Relaxed crystal structures

Pd16SnSi15 (Cm), relaxed in r2SCAN:
{"group": "Cm", "cell": {"a": 11.264, "b": 13.883, "c": 8.345, "beta": 132.35}, "sites": [["Pd", "2a", 0, 0, 0], ["Pd", "2a", 0.187, 0, 0.8843], ["Pd", "2a", 0.4824, 0, 0.9889], ["Pd", "2a", 0.691, 0, 0.876], ["Pd", "4b", 0.0002, 0.2514, 0.0046], ["Pd", "4b", 0.0126, 0.136, 0.515], ["Pd", "4b", 0.1895, 0.3689, 0.3911], ["Pd", "4b", 0.193, 0.2535, 0.8913], ["Pd", "4b", 0.1941, 0.1245, 0.3861], ["Pd", "4b", 0.4988, 0.1252, 0.5013], ["Sn", "2a", 0.7974, 0, 0.2771], ["Si", "2a", 0.2143, 0, 0.6165], ["Si", "2a", 0.2937, 0, 0.2672], ["Si", "2a", 0.7204, 0, 0.6167], ["Si", "4b", 0.2279, 0.2489, 0.6309], ["Si", "4b", 0.2936, 0.2495, 0.2669], ["Si", "4b", 0.395, 0.1258, 0.1213], ["Si", "4b", 0.4027, 0.3742, 0.1193], ["Si", "4b", 0.4709, 0.1229, 0.7668], ["Si", "4b", 0.4722, 0.3728, 0.7674]]}

MoPd16Si15 (Cm), relaxed in r2SCAN:
{"group": "Cm", "cell": {"a": 11.548, "b": 13.007, "c": 8.52, "beta": 132.22}, "sites": [["Mo", "2a", 0, 0, 0], ["Pd", "2a", 0.1086, 0, 0.4085], ["Pd", "2a", 0.3147, 0, 0.2505], ["Pd", "2a", 0.606, 0, 0.3663], ["Pd", "2a", 0.7898, 0, 0.2597], ["Pd", "4b", 0.0883, 0.2326, 0.3506], ["Pd", "4b", 0.0912, 0.3748, 0.8623], ["Pd", "4b", 0.1168, 0.132, 0.875], ["Pd", "4b", 0.2578, 0.3617, 0.7194], ["Pd", "4b", 0.2923, 0.2492, 0.2553], ["Pd", "4b", 0.3021, 0.1343, 0.7641], ["Si", "2a", 0.068, 0, 0.6444], ["Si", "2a", 0.5001, 0, 0.9929], ["Si", "2a", 0.5693, 0, 0.6231], ["Si", "4b", 0.0023, 0.2314, 0.9923], ["Si", "4b", 0.0535, 0.2474, 0.6092], ["Si", "4b", 0.3182, 0.1152, 0.4868], ["Si", "4b", 0.327, 0.3727, 0.5084], ["Si", "4b", 0.3781, 0.3948, 0.1039], ["Si", "4b", 0.4017, 0.132, 0.1286]]}

Pd16CdSi15 (Cm), relaxed in r2SCAN:
{"group": "Cm", "cell": {"a": 11.305, "b": 13.641, "c": 8.382, "beta": 132.19}, "sites": [["Pd", "2a", 0, 0, 0], ["Pd", "2a", 0.184, 0, 0.8847], ["Pd", "2a", 0.4753, 0, 0.9844], ["Pd", "2a", 0.6931, 0, 0.8745], ["Pd", "4b", 0.0173, 0.1376, 0.519], ["Pd", "4b", 0.1873, 0.367, 0.3928], ["Pd", "4b", 0.1944, 0.2541, 0.8951], ["Pd", "4b", 0.1951, 0.1257, 0.388], ["Pd", "4b", 0.4965, 0.1272, 0.5008], ["Pd", "4b", 0.4993, 0.2487, 0.0046], ["Cd", "2a", 0.7929, 0, 0.276], ["Si", "2a", 0.2105, 0, 0.6161], ["Si", "2a", 0.2919, 0, 0.2674], ["Si", "2a", 0.7187, 0, 0.6134], ["Si", "4b", 0.2304, 0.2491, 0.6372], ["Si", "4b", 0.2919, 0.2537, 0.2662], ["Si", "4b", 0.396, 0.1254, 0.1245], ["Si", "4b", 0.4037, 0.3767, 0.1281], ["Si", "4b", 0.4696, 0.3728, 0.7621], ["Si", "4b", 0.4728, 0.1212, 0.7691]]}

CrPd16Si15 (Cm), relaxed in r2SCAN:
{"group": "Cm", "cell": {"a": 11.342, "b": 13.39, "c": 8.413, "beta": 132.12}, "sites": [["Cr", "2a", 0, 0, 0], ["Pd", "2a", 0.1086, 0, 0.4017], ["Pd", "2a", 0.3166, 0, 0.2771], ["Pd", "2a", 0.6136, 0, 0.3854], ["Pd", "2a", 0.7986, 0, 0.271], ["Pd", "4b", 0.1022, 0.3746, 0.8816], ["Pd", "4b", 0.1025, 0.2448, 0.3736], ["Pd", "4b", 0.1135, 0.1311, 0.8836], ["Pd", "4b", 0.2776, 0.3626, 0.7481], ["Pd", "4b", 0.3004, 0.2498, 0.2677], ["Pd", "4b", 0.3031, 0.1301, 0.7718], ["Si", "2a", 0.0791, 0, 0.658], ["Si", "2a", 0.5067, 0, 0.0046], ["Si", "2a", 0.5844, 0, 0.649], ["Si", "4b", 0.0089, 0.2416, 0.0073], ["Si", "4b", 0.0663, 0.2493, 0.6322], ["Si", "4b", 0.3258, 0.1206, 0.5019], ["Si", "4b", 0.332, 0.374, 0.5145], ["Si", "4b", 0.3947, 0.3811, 0.1344], ["Si", "4b", 0.4024, 0.1259, 0.1441]]}

PdSi (Pnma), relaxed in LDA:
{"group": "Pnma", "cell": {"a": 5.51, "b": 3.435, "c": 6.021}, "sites": [["Pd", "4c", 0.0049, 0.25, 0.1899], ["Si", "4c", 0.1775, 0.25, 0.5755]]}

Pd16PbSi15 (Cm), relaxed in r2SCAN:
{"group": "Cm", "cell": {"a": 11.323, "b": 13.863, "c": 8.384, "beta": 132.39}, "sites": [["Pd", "2a", 0, 0, 0], ["Pd", "2a", 0.1844, 0, 0.8837], ["Pd", "2a", 0.4741, 0, 0.9812], ["Pd", "2a", 0.6915, 0, 0.8712], ["Pd", "4b", 0.0159, 0.1384, 0.5191], ["Pd", "4b", 0.1871, 0.3657, 0.394], ["Pd", "4b", 0.1934, 0.1251, 0.3865], ["Pd", "4b", 0.1929, 0.255, 0.8932], ["Pd", "4b", 0.4961, 0.1252, 0.5], ["Pd", "4b", 0.4999, 0.2476, 0.0047], ["Pb", "2a", 0.7945, 0, 0.2774], ["Si", "2a", 0.2105, 0, 0.6142], ["Si", "2a", 0.2921, 0, 0.2666], ["Si", "2a", 0.719, 0, 0.614], ["Si", "4b", 0.2293, 0.2483, 0.6353], ["Si", "4b", 0.2931, 0.25, 0.2674], ["Si", "4b", 0.393, 0.1262, 0.1213], ["Si", "4b", 0.404, 0.3738, 0.1174], ["Si", "4b", 0.47, 0.1218, 0.7655], ["Si", "4b", 0.4721, 0.372, 0.7673]]}

Pd16ZnSi15 (Cm), relaxed in r2SCAN:
{"group": "Cm", "cell": {"a": 11.224, "b": 13.581, "c": 8.349, "beta": 132.12}, "sites": [["Pd", "2a", 0, 0, 0], ["Pd", "2a", 0.1877, 0, 0.8837], ["Pd", "2a", 0.4888, 0, 0.9926], ["Pd", "2a", 0.6914, 0, 0.8771], ["Pd", "4b", 0.0122, 0.1319, 0.5112], ["Pd", "4b", 0.192, 0.3725, 0.3872], ["Pd", "4b", 0.1941, 0.2523, 0.8899], ["Pd", "4b", 0.1954, 0.1251, 0.3854], ["Pd", "4b", 0.4999, 0.1272, 0.4998], ["Pd", "4b", 0.4997, 0.2495, 0.0018], ["Zn", "2a", 0.7945, 0, 0.2677], ["Si", "2a", 0.2173, 0, 0.6193], ["Si", "2a", 0.2935, 0, 0.2645], ["Si", "2a", 0.7212, 0, 0.6168], ["Si", "4b", 0.2272, 0.2501, 0.628], ["Si", "4b", 0.2928, 0.2536, 0.2633], ["Si", "4b", 0.3995, 0.1249, 0.1232], ["Si", "4b", 0.4014, 0.3776, 0.1281], ["Si", "4b", 0.4698, 0.3742, 0.7603], ["Si", "4b", 0.4728, 0.1229, 0.7663]]}

MgPd16Si15 (Cm), relaxed in r2SCAN:
{"group": "Cm", "cell": {"a": 11.27, "b": 13.64, "c": 8.358, "beta": 132.26}, "sites": [["Mg", "2a", 0, 0, 0], ["Pd", "2a", 0.1049, 0, 0.4005], ["Pd", "2a", 0.3142, 0, 0.2879], ["Pd", "2a", 0.6143, 0, 0.3989], ["Pd", "2a", 0.7984, 0, 0.2808], ["Pd", "4b", 0.1023, 0.3746, 0.8924], ["Pd", "4b", 0.1042, 0.2477, 0.3875], ["Pd", "4b", 0.1108, 0.1304, 0.8925], ["Pd", "4b", 0.285, 0.3636, 0.7668], ["Pd", "4b", 0.2991, 0.2496, 0.2768], ["Pd", "4b", 0.2998, 0.1277, 0.7788], ["Si", "2a", 0.0795, 0, 0.6665], ["Si", "2a", 0.5052, 0, 0.013], ["Si", "2a", 0.5866, 0, 0.6644], ["Si", "4b", 0.0069, 0.2462, 0.0161], ["Si", "4b", 0.0684, 0.2502, 0.6466], ["Si", "4b", 0.324, 0.1216, 0.5097], ["Si", "4b", 0.33, 0.3738, 0.5207], ["Si", "4b", 0.3954, 0.3763, 0.1532], ["Si", "4b", 0.4018, 0.1245, 0.1569]]}

RuPd16Si15 (Cm), relaxed in r2SCAN:
{"group": "Cm", "cell": {"a": 11.456, "b": 12.902, "c": 8.541, "beta": 131.85}, "sites": [["Ru", "2a", 0, 0, 0], ["Pd", "2a", 0.1187, 0, 0.4073], ["Pd", "2a", 0.3162, 0, 0.2509], ["Pd", "2a", 0.6076, 0, 0.3543], ["Pd", "2a", 0.7976, 0, 0.2519], ["Pd", "4b", 0.0944, 0.2353, 0.3472], ["Pd", "4b", 0.1022, 0.3742, 0.8615], ["Pd", "4b", 0.1177, 0.1315, 0.8639], ["Pd", "4b", 0.2643, 0.3646, 0.7108], ["Pd", "4b", 0.2979, 0.2461, 0.2501], ["Pd", "4b", 0.3102, 0.1357, 0.7611], ["Si", "2a", 0.0749, 0, 0.6368], ["Si", "2a", 0.5071, 0, 0.9879], ["Si", "2a", 0.574, 0, 0.616], ["Si", "4b", 0.0095, 0.2253, 0.9916], ["Si", "4b", 0.0616, 0.2486, 0.6054], ["Si", "4b", 0.328, 0.117, 0.4892], ["Si", "4b", 0.3303, 0.3724, 0.4962], ["Si", "4b", 0.3907, 0.3966, 0.097], ["Si", "4b", 0.4025, 0.1311, 0.1195]]}
